Relaxed structures from a DFT study of Cu on Co's site at the prismatic ⟨a⟩ edge dislocation in Co (P63/mmc)

They can include metastable forms and reference structures, such as a clean host or a free molecule. Learned potentials proposed many of the starting structures, and made any amorphous part.

The defect in the dipole's cell (Co647Cu, net moment 1071.1 μB), relaxed in RPBE with the first 420 atoms held:
648
Lattice="34.2018 0 0 1.196 26.1624 0 0 0 8.156" pbc="T T T"
Co 17.907 1.325 0.001
Co 15.282 1.448 0.001
Co 33.582 1.363 0.001
Co 2.027 1.491 0.001
Co 4.681 1.609 0.001
Co 12.645 1.569 0.001
Co 7.336 1.68 0.001
Co 10.004 1.654 0.001
Co 21.863 3.33 0.001
Co 19.279 3.416 0.001
Co 32.184 3.433 0.001
Co 0.604 3.548 0.001
Co 16.681 3.523 0.001
Co 14.055 3.643 0.001
Co 3.256 3.677 0.001
Co 5.948 3.788 0.001
Co 8.689 3.794 0.001
Co 11.393 3.764 0.001
Co 20.625 5.539 0.001
Co 23.17 5.476 0.001
Co 25.712 5.454 0
Co 28.258 5.478 0
Co 30.814 5.542 0
Co 18.069 5.632 0.001
Co 33.387 5.639 0
Co 15.489 5.74 0.001
Co 1.791 5.756 0
Co 4.462 5.893 0
Co 12.86 5.859 0.001
Co 7.307 5.96 0.001
Co 10.089 5.976 0.001
Co 24.451 7.643 0
Co 26.961 7.641 0
Co 21.945 7.691 0.001
Co 29.471 7.686 0
Co 19.448 7.778 0.001
Co 31.973 7.774 0
Co 16.964 7.889 0.001
Co 34.456 7.896 0.001
Co 14.511 8.026 0.001
Co 2.693 8.055 0.001
Co 12.108 8.194 0.001
Co 5.075 8.252 0.001
Co 7.418 8.374 0.002
Co 9.756 8.363 0.001
Co 25.699 9.824 0
Co 28.177 9.848 0
Co 20.755 9.941 0.001
Co 23.222 9.857 0
Co 30.647 9.928 0
Co 33.101 10.05 0.001
Co 18.301 10.056 0.001
Co 1.332 10.203 0.001
Co 15.864 10.191 0.001
Co 13.442 10.341 0.001
Co 3.75 10.373 0.001
Co 6.172 10.517 0.001
Co 11.025 10.488 0.001
Co 8.597 10.565 0.001
Co 19.579 12.227 0.001
Co 17.148 12.363 0.001
Co 34.24 12.359 0.001
Co 2.466 12.515 0.001
Co 14.72 12.501 0.001
Co 4.905 12.645 0.001
Co 12.286 12.629 0.001
Co 7.365 12.718 0.001
Co 9.833 12.71 0.001
Co 18.404 14.535 0.001
Co 1.202 14.665 0.001
Co 15.973 14.668 0.001
Co 3.648 14.791 0.001
Co 13.531 14.785 0.001
Co 6.114 14.875 0.001
Co 8.594 14.902 0.001
Co 11.071 14.87 0.001
Co 17.246 16.829 0.001
Co 2.369 16.935 0.001
Co 14.794 16.94 0.001
Co 4.845 17.024 0.001
Co 12.322 17.026 0.001
Co 7.337 17.072 0.001
Co 9.833 17.072 0.001
Co 16.109 19.079 0.001
Co 3.535 19.158 0.001
Co 6.054 19.223 0.001
Co 8.577 19.248 0.001
Co 11.097 19.229 0.001
Co 13.61 19.169 0.001
Co 4.732 21.344 0.001
Co 14.95 21.284 0.001
Co 7.291 21.399 0.001
Co 9.845 21.406 0.001
Co 12.396 21.365 0.001
Co 3.377 23.429 0.001
Co 16.319 23.366 0.001
Co 5.975 23.517 0.001
Co 11.141 23.542 0.001
Co 13.726 23.47 0.001
Co 8.561 23.56 0.001
Co 17.711 25.425 0.001
Co 1.986 25.481 0.001
Co 15.089 25.548 0.001
Co 4.62 25.599 0.001
Co 12.473 25.646 0.001
Co 7.243 25.683 0.001
Co 9.857 25.705 0.001
Co 16.566 0.744 2.04
Co 0.731 0.806 2.04
Co 3.376 0.924 2.04
Co 13.939 0.867 2.04
Co 6.025 1.021 2.04
Co 8.662 1.047 2.04
Co 11.309 0.97 2.04
Co 20.552 2.698 2.04
Co 30.901 2.732 2.04
Co 17.96 2.802 2.04
Co 33.513 2.845 2.04
Co 15.352 2.922 2.04
Co 1.942 2.969 2.04
Co 12.724 3.042 2.04
Co 4.597 3.087 2.04
Co 10.064 3.137 2.04
Co 7.308 3.195 2.04
Co 21.884 4.802 2.04
Co 24.435 4.759 2.039
Co 26.988 4.764 2.04
Co 29.547 4.817 2.04
Co 19.329 4.884 2.04
Co 32.116 4.905 2.04
Co 0.498 5.011 2.04
Co 16.766 4.986 2.04
Co 3.113 5.12 2.04
Co 14.178 5.092 2.04
Co 5.794 5.2 2.04
Co 8.76 5.176 2.04
Co 11.54 5.184 2.04
Co 23.183 6.936 2.039
Co 25.704 6.915 2.039
Co 28.227 6.94 2.039
Co 20.671 6.998 2.04
Co 30.746 7.003 2.039
Co 18.172 7.089 2.04
Co 33.251 7.098 2.04
Co 1.523 7.213 2.04
Co 15.695 7.195 2.04
Co 3.937 7.349 2.04
Co 13.263 7.314 2.04
Co 10.896 7.438 2.04
Co 6.281 7.463 2.041
Co 8.582 7.479 2.041
Co 21.96 9.141 2.04
Co 24.448 9.093 2.039
Co 26.944 9.091 2.039
Co 29.437 9.137 2.039
Co 19.489 9.227 2.04
Co 31.914 9.225 2.04
Co 17.037 9.339 2.04
Co 34.367 9.346 2.04
Co 2.593 9.495 2.04
Co 14.605 9.47 2.04
Co 12.192 9.616 2.04
Co 5.001 9.655 2.04
Co 9.791 9.741 2.04
Co 7.399 9.761 2.041
Co 20.752 11.383 2.04
Co 18.31 11.501 2.04
Co 33.081 11.494 2.04
Co 1.31 11.644 2.04
Co 15.879 11.634 2.04
Co 3.734 11.798 2.04
Co 13.454 11.774 2.04
Co 6.161 11.919 2.04
Co 11.028 11.897 2.04
Co 8.596 11.958 2.04
Co 17.136 13.806 2.04
Co 14.705 13.942 2.04
Co 2.472 13.952 2.04
Co 4.911 14.076 2.04
Co 7.362 14.142 2.04
Co 9.819 14.136 2.04
Co 12.267 14.062 2.04
Co 15.982 16.112 2.04
Co 3.635 16.233 2.04
Co 13.528 16.227 2.04
Co 6.105 16.314 2.04
Co 8.584 16.34 2.04
Co 11.061 16.309 2.04
Co 14.834 18.39 2.04
Co 4.811 18.475 2.04
Co 7.321 18.523 2.04
Co 9.83 18.522 2.04
Co 12.336 18.475 2.04
Co 16.21 20.536 2.04
Co 3.465 20.619 2.04
Co 13.654 20.628 2.04
Co 6.022 20.685 2.04
Co 8.568 20.71 2.04
Co 11.11 20.689 2.04
Co 4.695 22.818 2.04
Co 12.416 22.836 2.04
Co 14.999 22.752 2.04
Co 7.276 22.873 2.04
Co 9.846 22.879 2.04
Co 16.37 24.843 2.04
Co 3.33 24.912 2.04
Co 5.953 25.005 2.04
Co 8.555 25.049 2.04
Co 11.148 25.03 2.04
Co 13.756 24.95 2.04
Co 17.907 1.325 4.079
Co 15.282 1.448 4.079
Co 33.582 1.363 4.079
Co 2.027 1.491 4.079
Co 4.681 1.609 4.079
Co 12.645 1.569 4.079
Co 7.336 1.68 4.079
Co 10.004 1.654 4.079
Co 21.863 3.33 4.079
Co 19.279 3.416 4.079
Co 32.184 3.433 4.079
Co 0.604 3.548 4.078
Co 16.681 3.523 4.079
Co 14.055 3.643 4.079
Co 3.256 3.677 4.079
Co 5.948 3.788 4.079
Co 8.689 3.794 4.079
Co 11.393 3.764 4.079
Co 20.625 5.539 4.079
Co 23.17 5.476 4.079
Co 25.712 5.454 4.078
Co 28.258 5.478 4.078
Co 30.814 5.542 4.078
Co 18.069 5.632 4.079
Co 33.387 5.639 4.078
Co 15.489 5.74 4.079
Co 1.791 5.756 4.078
Co 4.462 5.893 4.078
Co 12.86 5.859 4.079
Co 7.307 5.96 4.079
Co 10.089 5.976 4.079
Co 24.451 7.643 4.078
Co 26.961 7.641 4.078
Co 21.945 7.691 4.079
Co 29.471 7.686 4.078
Co 19.448 7.778 4.079
Co 31.973 7.774 4.078
Co 16.964 7.889 4.079
Co 34.456 7.897 4.079
Co 14.511 8.026 4.079
Co 2.693 8.055 4.079
Co 12.108 8.194 4.079
Co 5.075 8.252 4.079
Co 7.418 8.374 4.08
Co 9.756 8.363 4.079
Co 25.699 9.824 4.078
Co 28.177 9.848 4.078
Co 20.755 9.941 4.079
Co 23.222 9.857 4.078
Co 30.647 9.928 4.078
Co 33.101 10.05 4.079
Co 18.301 10.056 4.079
Co 1.332 10.203 4.079
Co 15.864 10.191 4.079
Co 13.442 10.341 4.079
Co 3.75 10.373 4.079
Co 6.172 10.517 4.079
Co 11.025 10.488 4.079
Co 8.597 10.565 4.079
Co 19.579 12.227 4.079
Co 17.148 12.363 4.079
Co 34.24 12.359 4.079
Co 2.466 12.515 4.079
Co 14.72 12.501 4.079
Co 4.905 12.645 4.079
Co 12.286 12.629 4.079
Co 7.365 12.718 4.079
Co 9.833 12.71 4.079
Co 18.404 14.535 4.079
Co 1.202 14.665 4.079
Co 15.973 14.668 4.079
Co 3.648 14.791 4.079
Co 13.531 14.785 4.079
Co 6.114 14.875 4.079
Co 8.594 14.902 4.079
Co 11.071 14.87 4.079
Co 17.246 16.829 4.079
Co 2.369 16.935 4.079
Co 14.794 16.94 4.079
Co 4.845 17.024 4.079
Co 12.322 17.026 4.079
Co 7.337 17.072 4.079
Co 9.833 17.072 4.079
Co 16.109 19.079 4.079
Co 3.535 19.158 4.079
Co 6.054 19.223 4.079
Co 8.577 19.248 4.079
Co 11.097 19.229 4.079
Co 13.61 19.169 4.079
Co 4.732 21.344 4.079
Co 14.95 21.284 4.079
Co 7.291 21.399 4.079
Co 9.845 21.406 4.079
Co 12.396 21.365 4.079
Co 3.377 23.429 4.079
Co 16.319 23.366 4.079
Co 5.975 23.517 4.079
Co 11.141 23.542 4.079
Co 13.726 23.47 4.079
Co 8.561 23.56 4.079
Co 17.711 25.425 4.079
Co 1.986 25.481 4.079
Co 15.089 25.548 4.079
Co 4.62 25.599 4.079
Co 12.473 25.646 4.079
Co 7.243 25.683 4.079
Co 9.857 25.705 4.079
Co 16.566 0.744 6.118
Co 0.731 0.806 6.118
Co 3.376 0.924 6.118
Co 13.939 0.867 6.118
Co 6.025 1.021 6.118
Co 8.662 1.047 6.118
Co 11.309 0.97 6.118
Co 20.552 2.698 6.118
Co 30.901 2.732 6.118
Co 17.96 2.802 6.118
Co 33.513 2.845 6.118
Co 15.352 2.922 6.118
Co 1.942 2.969 6.118
Co 12.724 3.042 6.118
Co 4.597 3.087 6.118
Co 10.064 3.137 6.118
Co 7.308 3.195 6.118
Co 21.884 4.802 6.118
Co 24.435 4.759 6.117
Co 26.988 4.764 6.118
Co 29.547 4.817 6.118
Co 19.329 4.884 6.118
Co 32.116 4.905 6.118
Co 0.498 5.011 6.118
Co 16.766 4.986 6.118
Co 3.113 5.12 6.118
Co 14.178 5.092 6.118
Co 5.794 5.2 6.118
Co 8.76 5.176 6.118
Co 11.54 5.184 6.118
Co 23.183 6.936 6.117
Co 25.704 6.915 6.117
Co 28.227 6.94 6.117
Co 20.671 6.998 6.118
Co 30.746 7.003 6.117
Co 18.172 7.089 6.118
Co 33.251 7.098 6.118
Co 1.523 7.213 6.118
Co 15.695 7.195 6.118
Co 3.937 7.349 6.118
Co 13.263 7.314 6.118
Co 10.896 7.438 6.118
Co 6.281 7.463 6.119
Co 8.582 7.479 6.119
Co 21.96 9.141 6.118
Co 24.448 9.093 6.117
Co 26.944 9.091 6.117
Co 29.437 9.137 6.117
Co 19.489 9.227 6.118
Co 31.914 9.225 6.118
Co 17.037 9.339 6.118
Co 34.367 9.346 6.118
Co 2.593 9.495 6.118
Co 14.605 9.47 6.118
Co 12.192 9.616 6.118
Co 5.001 9.655 6.118
Co 9.791 9.741 6.118
Co 7.399 9.761 6.119
Co 20.752 11.383 6.118
Co 18.31 11.501 6.118
Co 33.081 11.494 6.118
Co 1.31 11.644 6.118
Co 15.879 11.634 6.118
Co 3.734 11.798 6.118
Co 13.454 11.774 6.118
Co 6.161 11.919 6.118
Co 11.028 11.897 6.118
Co 8.596 11.958 6.118
Co 17.136 13.806 6.118
Co 14.705 13.942 6.118
Co 2.472 13.952 6.118
Co 4.911 14.076 6.118
Co 7.362 14.142 6.118
Co 9.819 14.136 6.118
Co 12.267 14.062 6.118
Co 15.982 16.112 6.118
Co 3.635 16.233 6.118
Co 13.528 16.227 6.118
Co 6.105 16.314 6.118
Co 8.584 16.34 6.118
Co 11.061 16.309 6.118
Co 14.834 18.39 6.118
Co 4.811 18.475 6.118
Co 7.321 18.523 6.118
Co 9.83 18.522 6.118
Co 12.336 18.475 6.118
Co 16.21 20.536 6.118
Co 3.465 20.619 6.118
Co 13.654 20.628 6.118
Co 6.022 20.685 6.118
Co 8.568 20.71 6.118
Co 11.11 20.689 6.118
Co 4.695 22.818 6.118
Co 12.416 22.836 6.118
Co 14.999 22.752 6.118
Co 7.276 22.873 6.118
Co 9.846 22.879 6.118
Co 16.37 24.843 6.118
Co 3.33 24.912 6.118
Co 5.953 25.005 6.118
Co 8.555 25.049 6.118
Co 11.148 25.03 6.118
Co 13.756 24.95 6.118
Co 23.132 1.131 0.001
Co 25.722 1.105 0.001
Co 28.316 1.146 0.001
Co 20.518 1.223 0.001
Co 30.946 1.249 0.001
Co 24.434 3.284 0
Co 27.001 3.287 0.001
Co 29.579 3.34 0.001
Co 24.463 12.031 0
Co 26.92 12.021 0
Co 22.016 12.108 0
Co 29.372 12.083 0
Co 31.811 12.205 0
Co 25.688 14.209 0
Co 28.124 14.24 0
Co 23.256 14.275 0
Co 20.83 14.398 0.001
Co 30.551 14.358 0
Co 32.975 14.513 0.001
Co 24.498 16.434 0
Co 22.095 16.559 0.001
Co 19.68 16.699 0.001
Co 31.696 16.661 0.001
Co 34.121 16.812 0.001
Co 28.022 18.695 0.008
Co 21.025 18.856 0.001
Co 32.769 18.946 0.001
Co 18.587 18.971 0.001
Co 1.035 19.063 0.001
Co 22.693 20.984 0.001
Co 31.184 21.037 0.003
Co 20.082 21.077 0.001
Co 17.508 21.182 0.001
Co 33.789 21.151 0.001
Co 2.166 21.258 0.001
Co 26.942 22.897 0.017
Co 21.531 23.137 0.001
Co 32.343 23.195 0.001
Co 18.917 23.25 0.001
Co 34.969 23.318 0.001
Co 25.616 25.099 0
Co 28.235 25.113 0
Co 22.954 25.208 0.002
Co 30.901 25.238 0.002
Co 20.329 25.308 0.001
Co 33.547 25.357 0.001
Co 24.42 0.45 2.04
Co 21.799 0.527 2.04
Co 27.029 0.465 2.04
Co 19.185 0.625 2.04
Co 29.658 0.564 2.04
Co 32.291 0.681 2.04
Co 23.139 2.621 2.04
Co 25.717 2.599 2.04
Co 28.3 2.639 2.04
Co 23.211 11.298 2.039
Co 25.687 11.263 2.039
Co 28.168 11.287 2.039
Co 30.635 11.368 2.039
Co 26.917 13.445 2.039
Co 21.999 13.543 2.04
Co 24.45 13.458 2.039
Co 29.379 13.512 2.039
Co 31.82 13.642 2.04
Co 19.565 13.669 2.04
Co 34.247 13.799 2.04
Co 25.693 15.603 2.039
Co 28.116 15.641 2.039
Co 23.264 15.687 2.039
Co 20.846 15.833 2.04
Co 30.538 15.78 2.039
Co 18.421 15.979 2.04
Co 32.956 15.953 2.04
Co 1.185 16.108 2.04
Co 24.539 17.815 2.039
Co 26.879 17.775 2.038
Co 29.23 17.893 2.039
Co 22.183 17.986 2.04
Co 19.775 18.145 2.04
Co 31.604 18.1 2.04
Co 17.318 18.278 2.04
Co 34.036 18.261 2.04
Co 2.312 18.385 2.04
Co 24.1 20.192 2.04
Cu 26.951 20.24 2.041
Co 21.389 20.309 2.04
Co 29.825 20.26 2.041
Co 18.777 20.425 2.04
Co 32.498 20.4 2.04
Co 35.098 20.52 2.04
Co 22.848 22.409 2.04
Co 25.508 22.381 2.04
Co 28.373 22.393 2.04
Co 20.206 22.527 2.04
Co 31.035 22.48 2.04
Co 17.593 22.646 2.04
Co 33.679 22.612 2.04
Co 2.095 22.728 2.04
Co 24.258 24.517 2.04
Co 26.929 24.462 2.04
Co 21.619 24.605 2.04
Co 29.598 24.551 2.04
Co 18.99 24.723 2.04
Co 32.252 24.67 2.04
Co 34.897 24.798 2.04
Co 23.132 1.132 4.079
Co 25.722 1.105 4.079
Co 28.316 1.146 4.079
Co 20.518 1.223 4.08
Co 30.946 1.249 4.079
Co 24.434 3.284 4.079
Co 27.001 3.287 4.079
Co 29.58 3.34 4.079
Co 24.463 12.031 4.078
Co 26.92 12.021 4.078
Co 22.016 12.108 4.079
Co 29.372 12.083 4.078
Co 31.811 12.205 4.079
Co 25.688 14.209 4.078
Co 28.124 14.24 4.078
Co 23.256 14.275 4.078
Co 20.83 14.398 4.079
Co 30.551 14.358 4.078
Co 32.975 14.513 4.079
Co 24.498 16.434 4.078
Co 26.892 16.396 4.082
Co 29.288 16.5 4.081
Co 22.095 16.559 4.079
Co 19.68 16.699 4.079
Co 31.696 16.661 4.079
Co 34.121 16.812 4.079
Co 23.402 18.731 4.081
Co 25.724 18.677 4.079
Co 28.022 18.695 4.07
Co 30.361 18.801 4.08
Co 21.025 18.856 4.079
Co 32.769 18.946 4.079
Co 18.587 18.971 4.079
Co 1.035 19.063 4.079
Co 22.692 20.984 4.079
Co 25.357 20.967 4.093
Co 28.547 20.958 4.097
Co 31.184 21.037 4.078
Co 20.082 21.077 4.079
Co 17.508 21.182 4.079
Co 33.789 21.151 4.079
Co 2.166 21.258 4.079
Co 26.943 22.897 4.064
Co 24.168 23.05 4.085
Co 21.531 23.137 4.079
Co 29.695 23.078 4.084
Co 32.343 23.195 4.079
Co 18.917 23.25 4.079
Co 34.969 23.318 4.079
Co 25.616 25.099 4.08
Co 28.235 25.113 4.08
Co 22.954 25.208 4.078
Co 30.901 25.238 4.078
Co 20.329 25.308 4.079
Co 33.547 25.357 4.079
Co 24.421 0.449 6.118
Co 21.801 0.523 6.118
Co 27.028 0.464 6.118
Co 19.185 0.624 6.118
Co 29.656 0.561 6.118
Co 32.291 0.681 6.118
Co 23.139 2.62 6.118
Co 25.717 2.598 6.118
Co 28.3 2.638 6.118
Co 23.211 11.298 6.117
Co 25.687 11.263 6.117
Co 28.168 11.287 6.117
Co 30.635 11.368 6.117
Co 26.918 13.445 6.117
Co 21.999 13.543 6.117
Co 24.451 13.46 6.117
Co 29.378 13.514 6.117
Co 31.819 13.643 6.118
Co 19.565 13.669 6.118
Co 34.247 13.799 6.118
Co 25.692 15.604 6.117
Co 28.117 15.642 6.117
Co 23.264 15.688 6.117
Co 20.846 15.833 6.118
Co 30.539 15.783 6.117
Co 18.421 15.979 6.118
Co 32.956 15.953 6.118
Co 1.185 16.108 6.118
Co 24.544 17.814 6.117
Co 26.884 17.802 6.117
Co 29.222 17.905 6.117
Co 22.185 17.985 6.118
Co 19.776 18.144 6.118
Co 31.602 18.1 6.118
Co 17.318 18.278 6.118
Co 34.035 18.261 6.118
Co 2.312 18.386 6.118
Co 24.107 20.185 6.118
Co 26.944 20.238 6.118
Co 21.388 20.309 6.118
Co 29.839 20.26 6.119
Co 18.778 20.425 6.118
Co 32.5 20.401 6.118
Co 35.098 20.521 6.118
Co 22.851 22.409 6.118
Co 25.546 22.362 6.119
Co 28.337 22.373 6.119
Co 20.208 22.526 6.118
Co 31.034 22.482 6.119
Co 17.593 22.646 6.118
Co 33.678 22.612 6.118
Co 2.095 22.728 6.118
Co 24.257 24.518 6.118
Co 26.93 24.454 6.118
Co 21.62 24.605 6.118
Co 29.599 24.552 6.118
Co 18.991 24.723 6.118
Co 32.253 24.671 6.118
Co 34.897 24.798 6.118
Co 25.357 20.967 8.145
Co 28.547 20.958 8.14
Co 26.892 16.396 8.151
Co 29.288 16.5 8.153
Co 23.402 18.731 8.155
Co 25.724 18.677 8.153
Co 30.361 18.801 8.155
Co 24.169 23.05 8.152
Co 29.695 23.078 8.152
